Relaxed point defects in Zn4Se3S (R3m)

Each is one defect in a periodic cell, named by the atoms that it adds and removes. Nearby atoms may have rearranged, and its site needn't be the most stable one. Unless it was free, the lattice is the bulk crystal's, which may come from another functional.

One interstitial Co atom (CoS7Se21Zn28, charge +3, atomic moments summing to 2.1 μB), loosely relaxed in r2SCAN:
57
Lattice="-9.8931 3.4271 0 -1.9786 10.2812 0 -1.9786 -1.1424 -12.9302" pbc="T T T"
Zn -11.846 2.288 -12.912
Zn -7.916 2.278 -12.911
Zn -3.965 2.279 -12.903
Zn -9.896 5.694 -12.902
Zn -5.924 5.667 -12.866
Zn -11.874 9.133 -12.914
Zn -7.932 9.139 -12.901
S -7.914 2.277 -10.586
S -3.95 2.276 -10.583
S -9.89 5.697 -10.58
S -5.9 5.705 -10.553
S -11.868 9.149 -10.596
S -7.884 9.129 -10.588
S -3.942 9.138 -10.595
Zn -9.869 10.268 -9.961
Zn -3.93 -0.01 -9.933
Zn -9.894 3.41 -9.939
Zn -5.924 3.411 -9.903
Zn -7.897 6.838 -9.943
Zn -11.866 6.855 -9.943
Zn -3.935 6.874 -9.917
Se -1.991 3.562 -7.478
Se -7.972 6.738 -7.472
Se -9.714 10.201 -7.496
Se -9.92 3.39 -7.403
Se -5.912 3.414 -7.439
Se -3.946 6.928 -7.374
Se -5.868 10.241 -7.415
Zn -1.994 1.364 -6.666
Zn -11.607 11.272 -6.682
Zn -5.862 1.161 -6.553
Zn -3.992 4.589 -6.55
Zn -6.109 7.909 -6.622
Zn -9.854 7.964 -6.562
Zn -7.872 4.498 -6.535
Co -3.795 9.136 -5.859
Se -1.988 1.089 -4.179
Se -5.906 7.987 -4.159
Se -11.901 11.421 -4.189
Se -3.952 4.535 -4.128
Se -7.903 4.583 -4.12
Se -9.884 7.981 -4.134
Se -7.937 11.402 -4.133
Zn -7.904 2.312 -3.293
Zn -4.004 2.25 -3.276
Zn -9.884 5.698 -3.283
Zn -5.9 5.68 -3.264
Zn -1.984 5.659 -3.284
Zn -7.917 9.131 -3.271
Zn -3.972 9.121 -3.124
Se -3.942 2.274 -0.855
Se -9.893 5.707 -0.859
Se -1.964 5.707 -0.858
Se -9.879 12.56 -0.868
Se -5.917 5.712 -0.842
Se -7.902 9.121 -0.845
Se -3.945 9.12 -0.764

One interstitial Co atom (CoS7Se21Zn28, charge +1, atomic moments summing to 2 μB), relaxed in r2SCAN:
57
Lattice="-9.8931 3.4271 0 -1.9786 10.2812 0 -1.9786 -1.1424 -12.9302" pbc="T T T"
Zn -11.849 2.295 -12.929
Zn -5.927 5.679 -12.915
Zn -7.927 9.15 -12.922
S -7.917 2.282 -10.606
S -3.958 2.28 -10.602
S -9.901 5.705 -10.609
S -5.926 5.708 -10.586
S -11.881 9.147 -10.609
S -7.911 9.138 -10.594
S -3.952 9.145 -10.6
Zn -3.945 -0.005 -9.929
Zn -9.89 3.423 -9.928
Zn -5.928 3.419 -9.914
Zn -7.916 6.845 -9.946
Zn -11.87 6.859 -9.946
Zn -3.949 6.87 -9.927
Zn -9.893 10.279 -9.939
Se -5.93 3.421 -7.456
Se -1.993 3.501 -7.483
Se -7.974 6.798 -7.481
Se -9.819 10.26 -7.477
Se -9.908 3.421 -7.44
Se -3.957 6.874 -7.436
Se -5.91 10.267 -7.438
Zn -1.965 1.282 -6.652
Zn -6.053 7.919 -6.653
Zn -11.75 11.362 -6.655
Zn -5.898 1.155 -6.576
Zn -7.897 4.533 -6.581
Zn -3.98 4.577 -6.58
Zn -9.888 8 -6.587
Co -3.969 9.139 -5.751
Se -1.988 1.124 -4.162
Se -7.916 4.589 -4.152
Se -9.899 7.999 -4.154
Se -5.933 7.996 -4.164
Se -11.891 11.434 -4.169
Se -3.956 4.555 -4.148
Se -7.939 11.421 -4.146
Zn -7.915 2.32 -3.301
Zn -3.986 2.27 -3.29
Zn -9.887 5.715 -3.299
Zn -5.915 5.691 -3.29
Zn -1.985 5.702 -3.301
Zn -7.927 9.146 -3.288
Zn -3.963 9.132 -3.155
Se -3.958 2.284 -0.856
Se -9.902 5.708 -0.862
Se -5.935 5.713 -0.855
Se -1.977 5.711 -0.86
Se -7.914 9.134 -0.851
Se -9.9 12.563 -0.864
Se -3.961 9.133 -0.783
Zn -5.941 3.423 -0.012
Zn -1.974 3.428 -0.007
Zn -7.913 6.847 -0.012
Zn -9.89 10.28 -0.009

One interstitial Co atom (CoS7Se21Zn28, charge -1), loosely relaxed in r2SCAN:
57
Lattice="-9.8931 3.4271 0 -1.9786 10.2812 0 -1.9786 -1.1424 -12.9302" pbc="T T T"
Zn -7.926 2.317 -12.871
Zn -3.991 2.316 -12.887
Zn -9.931 5.709 -12.899
Zn -6.009 5.726 -12.927
Zn -11.869 9.144 -12.927
Zn -7.958 9.139 -12.921
S -4.031 2.363 -10.561
S -9.955 5.689 -10.574
S -6.171 5.689 -10.635
S -11.708 9.045 -10.601
S -7.937 9.165 -10.603
S -4.035 9.321 -10.639
S -7.945 2.299 -10.538
Co -5.53 7.756 -10.356
Zn -4.013 0.076 -9.832
Zn -9.92 3.426 -9.82
Zn -5.978 3.481 -9.804
Zn -3.644 6.668 -9.752
Zn -11.893 6.789 -9.841
Zn -8.019 6.889 -9.821
Zn -9.85 10.313 -9.845
Zn -5.808 7.92 -7.978
Se -9.888 3.412 -7.372
Se -5.938 3.441 -7.362
Se -1.974 3.395 -7.386
Se -7.968 6.851 -7.38
Se -9.864 10.295 -7.387
Se -5.942 10.326 -7.389
Se -3.791 6.752 -7.283
Zn -5.921 1.144 -6.51
Zn -1.97 1.12 -6.529
Zn -3.934 4.5 -6.461
Zn -7.913 4.588 -6.53
Zn -9.908 8.013 -6.537
Zn -11.805 11.437 -6.465
Se -5.944 7.987 -4.307
Se -1.997 1.138 -4.089
Se -7.924 4.575 -4.089
Se -9.901 8.029 -4.1
Se -7.929 11.419 -4.07
Se -3.973 4.568 -4.035
Se -11.88 11.453 -4.042
Zn -9.911 5.734 -3.297
Zn -5.954 5.827 -3.303
Zn -7.81 9.077 -3.313
Zn -4.082 9.089 -3.308
Zn -7.907 2.301 -3.224
Zn -3.965 2.281 -3.238
Zn -1.976 5.728 -3.247
Se -5.994 5.713 -0.858
Se -9.946 5.752 -0.856
Se -7.937 9.124 -0.858
Se -4.005 9.154 -0.854
Se -3.989 2.299 -0.796
Se -2.014 5.744 -0.796
Se -9.914 12.596 -0.778
Zn -0.055 0.042 -0.007

One interstitial Co atom (CoS7Se21Zn28, charge -3), loosely relaxed in r2SCAN:
57
Lattice="-9.8931 3.4271 0 -1.9786 10.2812 0 -1.9786 -1.1424 -12.9302" pbc="T T T"
Zn -7.986 2.31 -12.914
Zn -3.954 2.296 -12.912
Zn -9.917 5.698 -12.884
Zn -11.965 9.137 -12.926
Zn -5.916 5.924 -12.554
Zn -4.132 9.018 -12.587
Co -6.33 8.237 -11.645
S -7.871 2.128 -10.593
S -3.822 2.081 -10.597
S -9.762 5.932 -10.577
S -12.086 9.108 -10.632
S -8.012 9.25 -10.613
S -11.31 2.576 -10.436
S -6.04 5.099 -10.391
Zn -4.611 7.182 -10.329
Zn -10.107 10.145 -10.072
Zn -11.87 6.874 -9.974
Zn -7.562 6.908 -10.008
Zn -5.655 9.945 -10.035
Zn -5.83 2.934 -9.833
Zn -9.489 3.739 -9.847
Se -3.962 6.854 -7.59
Se -1.98 3.429 -7.481
Se -7.886 6.827 -7.466
Se -9.898 10.231 -7.503
Se -5.911 10.226 -7.489
Se -9.803 3.46 -7.368
Se -5.896 3.304 -7.349
Zn -1.97 1.135 -6.684
Zn -3.954 4.621 -6.669
Zn -11.885 11.379 -6.687
Zn -5.882 7.943 -6.639
Zn -9.867 7.965 -6.636
Zn -7.899 11.296 -6.583
Zn -7.828 4.573 -6.544
Se -1.993 1.214 -4.218
Se -4.001 4.606 -4.18
Se -9.956 7.998 -4.156
Se -6.002 7.965 -4.186
Se -11.921 11.433 -4.202
Se -7.916 4.571 -4.088
Se -7.96 11.398 -4.125
Zn -4.044 9.199 -3.448
Zn -3.989 2.312 -3.331
Zn -2.036 5.744 -3.251
Zn -7.964 9.111 -3.291
Zn -9.9 5.723 -3.23
Zn -5.946 5.719 -3.186
Zn -9.954 12.553 -3.243
Se -4.039 9.182 -1.054
Se -4.01 2.353 -0.904
Se -8.019 9.128 -0.878
Se -9.917 5.659 -0.811
Se -2.103 5.738 -0.822
Se -5.914 5.765 -0.771
Se -9.991 12.588 -0.818
Zn -6.072 10.349 -0.079

One interstitial Co atom (CoS7Se21Zn28, charge -2, atomic moments summing to 0.9 μB), loosely relaxed in r2SCAN:
57
Lattice="-9.8931 3.4271 0 -1.9786 10.2812 0 -1.9786 -1.1424 -12.9302" pbc="T T T"
Zn -7.9 2.341 -12.923
Zn -5.942 5.761 -12.912
Zn -11.898 9.181 -12.92
Zn -3.94 2.362 -12.849
S -5.887 5.476 -10.664
S -8.136 9.331 -10.706
S -3.76 9.309 -10.683
S -3.883 2.204 -10.593
S -7.91 2.348 -10.61
S -9.927 5.856 -10.615
S -11.975 9.207 -10.606
Zn -5.796 3.296 -9.987
Zn -9.812 3.588 -9.955
Zn -4 7.043 -9.96
Zn -8.035 7.065 -9.996
Zn -10.035 10.385 -9.956
Zn -11.988 6.913 -9.949
Zn -5.966 8.947 -9.538
Co -6.085 6.699 -8.835
Se -9.895 3.435 -7.461
Se -5.932 3.462 -7.464
Se -1.948 3.467 -7.469
Se -9.871 10.35 -7.469
Se -3.902 6.784 -7.366
Se -5.908 10.423 -7.419
Se -7.939 6.792 -7.29
Zn -9.884 8.07 -6.659
Zn -5.893 8.103 -6.714
Zn -5.903 1.204 -6.607
Zn -1.943 1.201 -6.609
Zn -3.931 4.528 -6.568
Zn -11.866 11.442 -6.601
Zn -7.926 4.52 -6.545
Se -9.9 8.046 -4.191
Se -5.911 8.03 -4.189
Se -1.959 1.177 -4.143
Se -7.903 4.565 -4.101
Se -3.963 4.587 -4.126
Se -7.911 11.45 -4.148
Se -11.874 11.461 -4.139
Zn -7.899 2.283 -3.272
Zn -3.946 2.31 -3.3
Zn -1.973 5.739 -3.309
Zn -9.876 5.766 -3.327
Zn -5.93 5.765 -3.306
Zn -7.895 9.147 -3.341
Zn -3.962 9.171 -3.271
Se -3.94 2.378 -0.883
Se -9.904 5.799 -0.902
Se -5.956 5.772 -0.871
Se -1.991 5.758 -0.885
Se -7.945 9.191 -0.904
Se -9.877 12.607 -0.854
Se -3.965 9.212 -0.818
Zn -9.857 3.532 -0.013
Zn -7.926 6.918 0
Zn -5.982 10.38 -0.037

One interstitial Co atom (CoS7Se21Zn28, atomic moments summing to 1.1 μB), loosely relaxed in r2SCAN:
57
Lattice="-9.8931 3.4271 0 -1.9786 10.2812 0 -1.9786 -1.1424 -12.9302" pbc="T T T"
Zn -3.946 2.292 -12.923
Zn -5.931 5.725 -12.917
Zn -7.917 9.133 -12.927
S -4.212 9.157 -10.705
S -7.812 2.279 -10.625
S -3.953 2.307 -10.594
S -9.861 5.708 -10.599
S -5.939 5.723 -10.586
S -11.883 9.096 -10.603
S -8.004 9.148 -10.601
Zn -4.086 0.033 -9.916
Zn -9.729 3.451 -9.944
Zn -5.89 3.458 -9.906
Zn -11.85 6.82 -9.903
Zn -3.937 6.816 -9.918
Zn -7.907 6.882 -9.901
Zn -9.958 10.304 -9.894
Co -3.339 8.919 -8.787
Se -5.94 3.425 -7.446
Se -1.989 3.432 -7.446
Se -7.944 6.847 -7.44
Se -3.996 6.859 -7.367
Se -9.917 10.285 -7.434
Se -5.983 10.298 -7.437
Se -9.93 3.457 -7.319
Zn -5.968 1.147 -6.57
Zn -2.035 1.171 -6.551
Zn -3.954 4.526 -6.571
Zn -7.862 4.579 -6.569
Zn -9.907 8.003 -6.587
Zn -5.986 8.014 -6.578
Zn -11.862 11.409 -6.546
Se -2.007 1.149 -4.115
Se -7.935 4.571 -4.128
Se -3.977 4.574 -4.131
Se -9.912 8.014 -4.145
Se -5.972 8.001 -4.143
Se -11.899 11.425 -4.109
Se -7.942 11.435 -4.13
Zn -7.935 2.288 -3.28
Zn -3.975 2.285 -3.286
Zn -9.91 5.73 -3.306
Zn -5.955 5.717 -3.295
Zn -1.992 5.718 -3.283
Zn -7.931 9.149 -3.288
Zn -3.992 9.137 -3.3
Se -3.94 2.277 -0.853
Se -9.897 5.721 -0.865
Se -5.929 5.717 -0.852
Se -3.975 9.138 -0.866
Se -1.986 5.715 -0.842
Se -7.921 9.128 -0.849
Se -9.871 12.567 -0.834
Zn -9.883 3.423 -0.071
Zn -5.895 3.435 -0.014
Zn -7.909 6.843 -0.001
Zn -9.888 10.271 0.001

One interstitial Co atom (CoS7Se21Zn28, charge +2, atomic moments summing to 2.8 μB), relaxed in r2SCAN:
57
Lattice="-9.8931 3.4271 0 -1.9786 10.2812 0 -1.9786 -1.1424 -12.9302" pbc="T T T"
Zn -11.844 2.283 -12.925
Zn -3.959 2.26 -12.928
Zn -5.92 5.655 -12.902
Zn -7.941 9.133 -12.912
S -7.921 2.271 -10.603
S -3.961 2.254 -10.59
S -9.907 5.678 -10.607
S -5.921 5.693 -10.572
S -11.875 9.13 -10.607
S -7.905 9.12 -10.582
S -3.949 9.121 -10.594
Zn -11.875 6.837 -9.963
Zn -7.92 6.824 -9.969
Zn -9.888 10.268 -9.96
Zn -3.934 -0.029 -9.949
Zn -9.894 3.398 -9.947
Zn -5.929 3.402 -9.924
Zn -3.942 6.85 -9.947
Se -5.934 3.395 -7.458
Se -2.022 3.531 -7.493
Se -8.025 6.737 -7.495
Se -9.77 10.217 -7.489
Se -9.936 3.381 -7.412
Se -3.966 6.892 -7.403
Se -5.884 10.22 -7.407
Zn -1.958 1.336 -6.661
Zn -6.136 7.851 -6.678
Zn -11.678 11.304 -6.661
Zn -7.89 4.491 -6.551
Zn -9.905 7.972 -6.565
Zn -5.886 1.144 -6.549
Zn -4.015 4.565 -6.547
Co -3.984 9.106 -5.786
Se -1.99 1.084 -4.177
Se -5.902 7.991 -4.193
Se -11.906 11.419 -4.182
Se -3.941 4.524 -4.13
Se -7.904 4.577 -4.136
Se -9.889 7.981 -4.142
Se -7.946 11.4 -4.134
Zn -4.006 2.243 -3.266
Zn -7.906 2.312 -3.28
Zn -9.873 5.7 -3.283
Zn -5.889 5.664 -3.273
Zn -1.978 5.664 -3.273
Zn -7.923 9.138 -3.269
Zn -3.944 9.12 -3.1
Se -9.909 5.689 -0.858
Se -5.931 5.707 -0.851
Se -9.899 12.549 -0.857
Se -3.96 2.262 -0.846
Se -1.975 5.69 -0.848
Se -7.913 9.111 -0.845
Se -3.965 9.114 -0.749
Zn -5.939 3.416 -0.015
Zn -7.917 6.826 -0.014
Zn -9.889 10.266 -0.012
